Relaxed surfaces of Y3VO6 (R-3)

Miller indices refer to the conventional cell with roughly a = 9.5 Å, c = 10.9 Å. A slab's termination, or an adsorbate's site, needn't be the most stable one. Unless it was free, the lattice is the bulk crystal's, which may come from another functional.

A (01-12) slab with CO added as an adsorbate (CO25V4Y12, net moment 8 μB), relaxed in r2SCAN+U with the first 13 atoms held:
42
Lattice="6.486 0 0 0 9.382 0 0 0 25.2467" pbc="T T F"
O 5.684 0.879 6.415
Y 4.487 2.117 7.523
O 3.543 8.261 7.635
Y 5.807 8.596 7.647
O 5.676 6.312 8.03
O 2.523 1.706 8.257
Y 3.501 6.283 8.427
O 4.32 4.071 8.691
O 4.899 0.687 9.135
V 6.148 4.825 9.081
V 2.887 9.363 9.132
O 1.615 5.283 9.227
O 0.917 8.66 9.223
Y 2.4 3.212 9.896
O 0.165 3.12 10.203
O 3.301 7.557 10.188
Y 0.024 0.863 10.617
Y 1.146 7.008 10.724
O 5.772 5.69 10.84
O 2.279 1.075 10.873
O 3.3 3.618 11.873
O 6.29 8.385 11.903
Y 4.433 7.066 12.026
Y 5.56 3.829 12.131
O 5.415 1.571 12.543
O 2.277 6.522 12.567
Y 3.18 1.48 12.847
O 4.661 5.413 13.525
O 3.968 8.793 13.521
O 0.679 4.012 13.615
V 2.69 4.71 13.616
V 5.919 9.251 13.662
O 1.261 0.622 14.051
Y 2.087 7.794 14.331
O 3.052 2.982 14.487
O 6.394 7.754 14.706
Y 6.266 5.481 15.087
O 2.039 5.812 15.119
Y 1.109 2.553 15.248
O 6.363 3.824 16.355
C 1.122 2.427 17.884
O 0.893 2.694 18.958

A (01-12) slab with CO added as an adsorbate (CO25V4Y12, net moment 8 μB), relaxed in r2SCAN+U with the first 13 atoms held:
42
Lattice="6.486 0 0 0 9.382 0 0 0 25.2467" pbc="T T F"
O 5.684 0.879 6.415
Y 4.487 2.117 7.523
O 3.543 8.261 7.635
Y 5.807 8.596 7.647
O 5.676 6.312 8.03
O 2.523 1.706 8.257
Y 3.501 6.283 8.427
O 4.32 4.071 8.691
O 4.899 0.687 9.135
V 6.148 4.825 9.081
V 2.887 9.363 9.132
O 1.615 5.283 9.227
O 0.917 8.66 9.223
Y 2.407 3.207 9.871
O 0.166 3.109 10.172
O 3.268 7.536 10.205
Y 0.047 0.86 10.601
O 5.755 5.729 10.811
Y 1.133 7.019 10.787
O 2.284 1.031 10.865
O 3.384 3.478 11.781
O 6.179 8.421 11.811
Y 5.569 3.874 12.045
Y 4.374 7.062 12.041
O 2.246 6.598 12.716
Y 3.247 1.416 12.823
O 5.607 1.681 12.78
O 4.535 5.303 13.418
O 0.663 4.325 13.548
O 4.003 8.783 13.534
V 2.692 4.6 13.617
V 5.957 9.136 13.649
O 1.332 0.434 13.969
O 2.768 2.863 14.361
Y 2.132 7.842 14.504
O 6.4 7.625 14.552
Y 0.65 2.499 14.751
Y 5.815 5.49 15.252
C 2.646 5.599 15.519
O 3.673 6.321 15.876
O 5.983 3.574 16.029
O 1.521 6.035 15.998

A (01-12) slab with CO added as an adsorbate (CO25V4Y12, net moment 8 μB), relaxed in r2SCAN+U with the first 13 atoms held:
42
Lattice="6.486 0 0 0 9.382 0 0 0 25.2467" pbc="T T F"
O 5.684 0.879 6.415
Y 4.487 2.117 7.523
O 3.543 8.261 7.635
Y 5.807 8.596 7.647
O 5.676 6.312 8.03
O 2.523 1.706 8.257
Y 3.501 6.283 8.427
O 4.32 4.071 8.691
O 4.899 0.687 9.135
V 6.148 4.825 9.081
V 2.887 9.363 9.132
O 1.615 5.283 9.227
O 0.917 8.66 9.223
Y 2.382 3.212 9.886
O 0.151 3.116 10.193
O 3.32 7.572 10.197
Y 0.012 0.843 10.653
Y 1.141 6.996 10.687
O 5.761 5.696 10.841
O 2.258 1.091 10.855
O 3.251 3.638 11.875
O 6.417 8.367 12.048
Y 5.519 3.821 12.092
Y 4.446 7.086 12.062
O 5.35 1.622 12.464
O 2.279 6.376 12.465
Y 3.129 1.492 12.818
O 3.806 8.767 13.354
O 0.661 4.047 13.609
O 4.545 5.335 13.557
V 2.638 4.744 13.655
V 5.771 0.039 13.801
O 1.278 0.692 14.007
Y 1.823 7.875 14.036
O 2.99 3.111 14.448
O 6.285 7.666 14.742
O 2.075 5.826 14.957
Y 6.165 5.495 15.102
Y 1.02 2.552 15.237
C 4.967 0.753 15.52
O 6.382 3.846 16.345
O 4.298 0.859 16.451

A (01-12) slab with H2O added as an adsorbate (H2O25V4Y12, net moment 8 μB), relaxed in r2SCAN+U with the first 13 atoms held:
43
Lattice="6.486 0 0 0 9.382 0 0 0 25.2467" pbc="T T F"
O 5.684 0.879 6.415
Y 4.487 2.117 7.523
O 3.543 8.261 7.635
Y 5.807 8.596 7.647
O 5.676 6.312 8.03
O 2.523 1.706 8.257
Y 3.501 6.283 8.427
O 4.32 4.071 8.691
O 4.899 0.687 9.135
V 6.148 4.825 9.081
V 2.887 9.363 9.132
O 1.615 5.283 9.227
O 0.917 8.66 9.223
Y 2.399 3.211 9.892
O 0.165 3.122 10.2
O 3.294 7.553 10.19
Y 0.027 0.866 10.615
Y 1.143 7.01 10.728
O 5.769 5.694 10.836
O 2.285 1.072 10.872
O 3.299 3.609 11.868
O 6.272 8.389 11.881
Y 4.428 7.066 12.024
Y 5.557 3.84 12.128
O 5.434 1.582 12.559
O 2.267 6.522 12.586
Y 3.195 1.471 12.846
O 4.641 5.408 13.513
O 3.978 8.788 13.522
O 0.673 4.042 13.603
V 2.684 4.7 13.596
V 5.937 9.234 13.653
O 1.283 0.596 14.03
Y 2.102 7.787 14.35
O 3.042 2.989 14.481
O 6.419 7.743 14.676
Y 1.052 2.571 15.163
Y 6.177 5.497 15.161
O 2.078 5.798 15.179
H 3.356 5.681 16.111
O 6.381 3.76 16.341
O 4.257 5.726 16.582
H 4.376 4.892 17.058

A (01-12) slab with H2O added as an adsorbate (H2O25V4Y12, net moment 8 μB), relaxed in r2SCAN+U with the first 13 atoms held:
43
Lattice="6.486 0 0 0 9.382 0 0 0 25.2467" pbc="T T F"
O 5.684 0.879 6.415
Y 4.487 2.117 7.523
O 3.543 8.261 7.635
Y 5.807 8.596 7.647
O 5.676 6.312 8.03
O 2.523 1.706 8.257
Y 3.501 6.283 8.427
O 4.32 4.071 8.691
O 4.899 0.687 9.135
V 6.148 4.825 9.081
V 2.887 9.363 9.132
O 1.615 5.283 9.227
O 0.917 8.66 9.223
Y 2.394 3.21 9.896
O 0.164 3.124 10.198
O 3.303 7.561 10.193
Y 0.026 0.855 10.619
Y 1.143 7.01 10.722
O 5.772 5.69 10.845
O 2.28 1.083 10.859
O 3.266 3.618 11.904
Y 4.435 7.086 12.039
O 6.334 8.399 11.971
Y 5.522 3.82 12.102
O 5.395 1.579 12.455
O 2.265 6.447 12.545
Y 3.169 1.447 12.838
O 3.897 8.754 13.444
O 4.641 5.396 13.539
V 2.66 4.682 13.636
O 0.595 3.983 13.681
V 5.861 9.361 13.733
O 1.363 0.62 14.017
Y 2.028 7.82 14.237
O 2.998 2.944 14.55
O 6.341 7.729 14.687
Y 6.237 5.59 15.032
O 1.977 5.812 15.109
Y 0.955 2.457 15.155
O 5.502 1.24 15.251
H 4.677 1.751 15.269
O 6.311 3.917 16.545
H 5.58 3.565 17.059
